Relaxed structures: Fm-3m ScSb(100) on Pm-3m FeCo(110)

2 cells of ScSb(100) on 3 of FeCo(110), with [011] along [1-10]; the film is strained by +2.2% and −3.7% in the plane and +0.6% along its normal. The learned potential PET-MAD placed the film on the substrate, for up to three pairs of terminations. DFT then relaxed up to 6 Å on each side of the interface, with the rest of the substrate held and the rest of the film rigid, and the same atoms of each slab alone.

The interface (18 Co, 18 Fe, 8 Sb and 8 Sc atoms), relaxed in r2SCAN+rVV10:
52
Lattice="0 3.9993 0 -8.4838 0 0 0 0 34.56" pbc="T T F"
Co -7.07 0 6.595
Co -4.242 0 6.595
Co -1.414 0 6.595
Fe -5.656 2 6.595
Fe -2.828 2 6.595
Fe 0 2 6.595
Fe -5.656 0 8.594
Fe -2.828 0 8.594
Fe 0 0 8.594
Co -7.07 2 8.594
Co -4.242 2 8.594
Co -1.414 2 8.594
Co -7.07 0 10.594
Co -4.242 0 10.594
Co -1.414 0 10.594
Fe -5.656 2 10.594
Fe -2.828 2 10.594
Fe 0 2 10.594
Co -7.093 1.996 12.597
Co -4.241 1.996 12.57
Co -1.388 1.997 12.596
Fe -8.482 3.996 12.621
Fe -5.675 3.996 12.582
Fe -2.806 3.996 12.582
Co -4.24 0.004 14.505
Fe -5.698 2.004 14.546
Fe -2.78 2.003 14.546
Co -7.082 0.004 14.628
Co -1.396 0.005 14.628
Fe -8.482 2.004 14.73
Co -4.237 2.005 16.338
Fe -5.551 0 16.511
Fe -2.931 0.007 16.51
Co -6.987 2.003 16.703
Co -1.489 2.009 16.704
Fe -8.476 0.006 16.792
Sc -4.212 2.056 18.838
Sb -1.99 0.049 18.875
Sb -6.437 0.058 18.894
Sc -8.454 2.05 19.18
Sb -4.211 2.06 21.837
Sc -6.325 0.06 21.89
Sc -2.102 0.059 21.892
Sb -8.456 2.059 22.004
Sb -6.33 0.06 24.797
Sb -2.088 0.06 24.797
Sc -8.45 2.059 24.893
Sc -4.208 2.059 24.893
Sc -6.333 0.067 27.629
Sc -2.091 0.067 27.629
Sb -8.452 2.063 27.942
Sb -4.21 2.063 27.942

The strained slab of Fm-3m ScSb(100) alone (8 Sb and 8 Sc atoms), relaxed in r2SCAN+rVV10:
16
Lattice="0 3.9993 0 -8.4838 0 0 0 0 22.4" pbc="T T F"
Sb -6.97 0.584 6.656
Sb -2.728 0.584 6.656
Sc -4.849 2.584 6.933
Sc -0.607 2.584 6.933
Sc -6.97 0.581 9.662
Sc -2.728 0.581 9.662
Sb -4.849 2.58 9.792
Sb -0.607 2.58 9.792
Sb -6.97 0.571 12.632
Sb -2.729 0.571 12.632
Sc -4.849 2.57 12.727
Sc -0.607 2.57 12.727
Sc -6.973 0.578 15.463
Sc -2.731 0.578 15.463
Sb -4.851 2.575 15.776
Sb -0.609 2.575 15.776
